Relaxed surfaces of Ag2S18Be17 (P-421m)

Miller indices refer to the conventional cell with roughly a = 4.9 Å, c = 45.3 Å. A slab's termination, or an adsorbate's site, needn't be the most stable one. Unless it was free, the lattice is the bulk crystal's, which may come from another functional.

A (001) slab (4 Ag, 34 Be and 36 S atoms), relaxed in r2SCAN:
74
Lattice="4.8951 0 0 0 4.8951 0 0 0 58.3261" pbc="T T F"
Ag 1.23 1.218 7.449
Ag 3.665 3.677 7.449
S 3.676 1.228 8.449
S 1.219 3.667 8.449
Be 0 0 9.739
Be 2.448 2.448 9.739
S 1.224 1.223 10.956
S 3.671 3.672 10.956
Be 2.448 0 12.172
Be 0 2.448 12.171
S 3.672 1.224 13.384
S 1.224 3.671 13.384
Be 0 0 14.598
Be 2.448 2.448 14.598
S 1.224 1.224 15.811
S 3.671 3.671 15.811
Be 2.448 0 17.025
Be 0 2.448 17.025
S 3.671 1.224 18.238
S 1.224 3.671 18.238
Be 0 0 19.452
Be 2.448 2.448 19.452
S 1.224 1.224 20.666
S 3.671 3.671 20.666
Be 2.448 0 21.88
Be 0 2.448 21.88
S 3.671 1.224 23.094
S 1.224 3.671 23.094
Be 0 0 24.308
Be 2.448 2.448 24.308
S 1.224 1.224 25.522
S 3.671 3.671 25.522
Be 2.448 0 26.735
Be 0 2.448 26.735
S 3.671 1.224 27.949
S 1.224 3.671 27.949
Be 0 0 29.163
Be 2.448 2.448 29.163
S 1.224 1.224 30.377
S 3.671 3.671 30.377
Be 2.448 0 31.591
Be 0 2.448 31.591
S 3.671 1.224 32.804
S 1.224 3.671 32.804
Be 0 0 34.018
Be 2.448 2.448 34.018
S 1.224 1.224 35.232
S 3.671 3.671 35.232
Be 2.448 0 36.446
Be 0 2.448 36.446
S 3.671 1.224 37.66
S 1.224 3.671 37.66
Be 0 0 38.874
Be 2.448 2.448 38.874
S 1.224 1.224 40.088
S 3.671 3.671 40.088
Be 2.448 0 41.302
Be 0 2.448 41.302
S 3.671 1.224 42.515
S 1.224 3.671 42.515
Be 0 0 43.728
Be 2.448 2.448 43.728
S 1.224 1.224 44.942
S 3.671 3.672 44.942
Be 2.448 0 46.155
Be 0 2.448 46.154
S 3.672 1.224 47.37
S 1.223 3.671 47.37
Be 0 0 48.587
Be 2.448 2.448 48.587
S 1.228 1.219 49.877
S 3.667 3.676 49.877
Ag 3.677 1.23 50.877
Ag 1.218 3.665 50.877
